Relaxed structures from a DFT study of perovskite SrTiO3 with 2 Y for Sr and 1 Sr vacancy in 8 formula units; lowest arrangement found, stress-free

They can include metastable forms, forms that only their symmetry keeps from distorting, and reference structures, such as a clean host or a free molecule. Many lattices were held, and may come from another functional. Learned potentials proposed many of the starting structures, and made any amorphous part.

A crystal, started in the perovskite structure (Sr5Ti8Y2O24), loosely relaxed in PBEsol with the lattice free:
{"group": "Pmm2", "cell": {"a": 7.67, "b": 7.711, "c": 7.809}, "sites": [["O", "2e", 0.2508, 0, 0.2977], ["O", "2e", 0.2992, 0, 0.7138], ["O", "2f", 0.2299, 0.5, 0.78], ["O", "2f", 0.2715, 0.5, 0.2347], ["O", "2g", 0, 0.205, 0.7673], ["O", "2g", 0, 0.2454, 0.2419], ["O", "2h", 0.5, 0.2332, 0.2963], ["O", "2h", 0.5, 0.2733, 0.7467], ["O", "4i", 0.2317, 0.2764, 0.5079], ["O", "4i", 0.2851, 0.2033, 0.0074], ["Sr", "1a", 0, 0, 0.0094], ["Sr", "1a", 0, 0, 0.502], ["Sr", "1b", 0, 0.5, 0.4661], ["Sr", "1d", 0.5, 0.5, 0.4916], ["Sr", "1d", 0.5, 0.5, 0.9859], ["Ti", "4i", 0.2422, 0.2592, 0.7413], ["Ti", "4i", 0.2513, 0.249, 0.2382], ["Y", "1c", 0.5, 0, 0.476], ["Y", "1c", 0.5, 0, 0.9303]]}

A crystal, started in the perovskite structure (Sr5Ti8Y2O24), loosely relaxed in PBEsol with the lattice free:
{"group": "Pmm2", "cell": {"a": 7.613, "b": 7.662, "c": 8.015}, "sites": [["O", "2e", 0.247, 0, 0.2655], ["O", "2e", 0.2493, 0, 0.7055], ["O", "2f", 0.2351, 0.5, 0.7593], ["O", "2f", 0.2568, 0.5, 0.2081], ["O", "2g", 0, 0.2502, 0.766], ["O", "2g", 0, 0.2503, 0.1988], ["O", "2h", 0.5, 0.2325, 0.2722], ["O", "2h", 0.5, 0.2552, 0.6981], ["O", "4i", 0.2075, 0.2905, 0.4831], ["O", "4i", 0.2858, 0.2008, 0.9882], ["Sr", "1a", 0, 0, 0.0034], ["Sr", "1a", 0, 0, 0.505], ["Sr", "1b", 0, 0.5, 0.0026], ["Sr", "1c", 0.5, 0, 0.5042], ["Sr", "1d", 0.5, 0.5, 0.498], ["Ti", "4i", 0.2441, 0.2613, 0.2585], ["Ti", "4i", 0.262, 0.2447, 0.769], ["Y", "1b", 0, 0.5, 0.57], ["Y", "1c", 0.5, 0, 0.0757]]}

A crystal, started in the perovskite structure (Sr5Ti8Y2O24), relaxed in PBEsol with the lattice free:
{"group": "Pmm2", "cell": {"a": 7.651, "b": 7.652, "c": 7.968}, "sites": [["O", "2e", 0.2298, 0, 0.7283], ["O", "2e", 0.258, 0, 0.2929], ["O", "2f", 0.2454, 0.5, 0.2394], ["O", "2f", 0.2501, 0.5, 0.792], ["O", "2g", 0, 0.2499, 0.2928], ["O", "2g", 0, 0.255, 0.7361], ["O", "2h", 0.5, 0.2203, 0.7822], ["O", "2h", 0.5, 0.2533, 0.2392], ["O", "4i", 0.2083, 0.2058, 0.0103], ["O", "4i", 0.29, 0.2924, 0.5122], ["Sr", "1a", 0, 0, 0.494], ["Sr", "1b", 0, 0.5, 0.4952], ["Sr", "1b", 0, 0.5, 0.9903], ["Sr", "1c", 0.5, 0, 0.0041], ["Sr", "1c", 0.5, 0, 0.5043], ["Ti", "4i", 0.2441, 0.2444, 0.2329], ["Ti", "4i", 0.2624, 0.2624, 0.7395], ["Y", "1a", 0, 0, 0.9198], ["Y", "1d", 0.5, 0.5, 0.4131]]}

A crystal, started in the perovskite structure (Sr5Ti8Y2O24), relaxed in r2SCAN+rVV10 with the lattice free:
{"group": "Pmm2", "cell": {"a": 7.672, "b": 7.673, "c": 7.952}, "sites": [["O", "2e", 0.2338, 0, 0.7299], ["O", "2e", 0.2568, 0, 0.291], ["O", "2f", 0.2465, 0.5, 0.2391], ["O", "2f", 0.2466, 0.5, 0.7897], ["O", "2g", 0, 0.251, 0.2908], ["O", "2g", 0, 0.2515, 0.7349], ["O", "2h", 0.5, 0.2253, 0.7828], ["O", "2h", 0.5, 0.2522, 0.239], ["O", "4i", 0.2088, 0.2072, 0.0097], ["O", "4i", 0.2892, 0.2908, 0.5117], ["Sr", "1a", 0, 0, 0.4951], ["Sr", "1b", 0, 0.5, 0.4975], ["Sr", "1b", 0, 0.5, 0.9939], ["Sr", "1c", 0.5, 0, 0.0031], ["Sr", "1c", 0.5, 0, 0.5037], ["Ti", "4i", 0.2445, 0.2447, 0.2332], ["Ti", "4i", 0.2623, 0.2623, 0.7405], ["Y", "1a", 0, 0, 0.9224], ["Y", "1d", 0.5, 0.5, 0.4157]]}

A crystal, started in the perovskite structure (Sr5Ti8Y2O24), relaxed in LDA with the lattice free:
{"group": "Pmm2", "cell": {"a": 7.602, "b": 7.603, "c": 7.819}, "sites": [["O", "2e", 0.2304, 0, 0.7274], ["O", "2e", 0.2586, 0, 0.292], ["O", "2f", 0.2451, 0.5, 0.2385], ["O", "2f", 0.248, 0.5, 0.7907], ["O", "2g", 0, 0.2501, 0.2919], ["O", "2g", 0, 0.2535, 0.7345], ["O", "2h", 0.5, 0.2201, 0.7818], ["O", "2h", 0.5, 0.2538, 0.238], ["O", "4i", 0.2089, 0.2065, 0.0078], ["O", "4i", 0.2895, 0.2915, 0.5095], ["Sr", "1a", 0, 0, 0.4942], ["Sr", "1b", 0, 0.5, 0.4977], ["Sr", "1b", 0, 0.5, 0.9934], ["Sr", "1c", 0.5, 0, 0.0067], ["Sr", "1c", 0.5, 0, 0.5064], ["Ti", "4i", 0.2449, 0.2453, 0.2354], ["Ti", "4i", 0.2615, 0.2613, 0.7421], ["Y", "1a", 0, 0, 0.9227], ["Y", "1d", 0.5, 0.5, 0.416]]}

A crystal, started in the perovskite structure (Sr5Ti8Y2O24), loosely relaxed in PBEsol with the lattice free:
{"group": "Pm", "cell": {"a": 7.713, "b": 7.679, "c": 7.763, "beta": 90.39}, "sites": [["O", "1a", 0.2154, 0, 0.7328], ["O", "1a", 0.2615, 0, 0.2844], ["O", "1a", 0.6957, 0, 0.2266], ["O", "1a", 0.7697, 0, 0.7981], ["O", "1b", 0.2269, 0.5, 0.2093], ["O", "1b", 0.268, 0.5, 0.7856], ["O", "1b", 0.7279, 0.5, 0.7482], ["O", "1b", 0.7643, 0.5, 0.258], ["O", "2c", 0.2308, 0.2695, 0.5045], ["O", "2c", 0.2797, 0.1964, 0.0057], ["O", "2c", 0.4922, 0.2771, 0.2773], ["O", "2c", 0.4973, 0.217, 0.7406], ["O", "2c", 0.709, 0.2599, 0.0054], ["O", "2c", 0.762, 0.2207, 0.5062], ["O", "2c", 0.9924, 0.2074, 0.2093], ["O", "2c", 0.9987, 0.2517, 0.7996], ["Sr", "1a", 0.0072, 0, 0.4846], ["Sr", "1a", 0.5035, 0, 0.4913], ["Sr", "1b", 0.4968, 0.5, 0.0087], ["Sr", "1b", 0.5032, 0.5, 0.5051], ["Sr", "1b", 0.9874, 0.5, 0.0039], ["Ti", "2c", 0.2492, 0.2543, 0.7382], ["Ti", "2c", 0.2541, 0.2516, 0.2481], ["Ti", "2c", 0.7531, 0.2507, 0.2431], ["Ti", "2c", 0.7594, 0.2521, 0.7426], ["Y", "1a", 0.038, 0, 0.9814], ["Y", "1a", 0.5233, 0, 0.9755]]}

A crystal, started in the perovskite structure (Sr5Ti8Y2O24), loosely relaxed in PBEsol with the lattice free:
{"group": "Pm", "cell": {"a": 7.708, "b": 7.671, "c": 7.779, "beta": 90.47}, "sites": [["O", "1a", 0.2186, 0, 0.2203], ["O", "1a", 0.2575, 0, 0.78], ["O", "1a", 0.7321, 0, 0.7323], ["O", "1a", 0.7811, 0, 0.2623], ["O", "1b", 0.2058, 0.5, 0.7179], ["O", "1b", 0.2637, 0.5, 0.2906], ["O", "1b", 0.7006, 0.5, 0.2162], ["O", "1b", 0.7561, 0.5, 0.7922], ["O", "2c", 0.211, 0.2405, 0.5033], ["O", "2c", 0.2845, 0.2921, 0.0061], ["O", "2c", 0.4953, 0.2891, 0.7438], ["O", "2c", 0.4985, 0.2272, 0.2795], ["O", "2c", 0.72, 0.2333, 0.0042], ["O", "2c", 0.7875, 0.2973, 0.504], ["O", "2c", 0.9952, 0.2882, 0.2374], ["O", "2c", 0.9954, 0.2319, 0.7812], ["Sr", "1a", 0.496, 0, 0.9983], ["Sr", "1a", 0.9882, 0, 0.9996], ["Sr", "1a", 0.997, 0, 0.4994], ["Sr", "1b", 0.0143, 0.5, 0.9897], ["Sr", "1b", 0.5146, 0.5, 0.4917], ["Ti", "2c", 0.2544, 0.248, 0.7384], ["Ti", "2c", 0.2662, 0.2462, 0.2478], ["Ti", "2c", 0.7507, 0.2488, 0.2444], ["Ti", "2c", 0.7555, 0.2483, 0.7393], ["Y", "1b", 0.0278, 0.5, 0.4703], ["Y", "1b", 0.5216, 0.5, 0.9743]]}

A crystal, started in the perovskite structure (Sr5Ti8Y2O24), loosely relaxed in PBEsol with the lattice free:
{"group": "Pmm2", "cell": {"a": 7.694, "b": 7.705, "c": 7.788}, "sites": [["O", "2e", 0.2446, 0, 0.2871], ["O", "2e", 0.2661, 0, 0.7446], ["O", "2f", 0.248, 0.5, 0.8052], ["O", "2f", 0.2757, 0.5, 0.2084], ["O", "2g", 0, 0.2238, 0.7425], ["O", "2g", 0, 0.2653, 0.2859], ["O", "2h", 0.5, 0.2437, 0.2226], ["O", "2h", 0.5, 0.2705, 0.808], ["O", "4i", 0.208, 0.2103, 0.0118], ["O", "4i", 0.2843, 0.2656, 0.5124], ["Sr", "1a", 0, 0, 0.4963], ["Sr", "1b", 0, 0.5, 0.0132], ["Sr", "1c", 0.5, 0, 0.4916], ["Sr", "1c", 0.5, 0, 0.9969], ["Sr", "1d", 0.5, 0.5, 0.4699], ["Ti", "4i", 0.2417, 0.2475, 0.2454], ["Ti", "4i", 0.2508, 0.2565, 0.7423], ["Y", "1a", 0, 0, 0.9494], ["Y", "1d", 0.5, 0.5, 0.9999]]}
